Relaxed crystal structures

Cs2Zn3Te2S2 (Ima2), relaxed in r2SCAN:
{"group": "Ima2", "cell": {"a": 14.99, "b": 6.131, "c": 12.14}, "sites": [["Cs", "4b", 0.25, 0.7712, 0.12], ["Cs", "4b", 0.25, 0.2408, 0.8737], ["Zn", "4a", 0, 0, 0.4828], ["Zn", "4a", 0, 0, 0.2348], ["Zn", "4a", 0, 0, 0.7802], ["S", "8c", 0.0852, 0.779, 0.3603], ["Te", "8c", 0.1003, 0.2227, 0.6252]]}
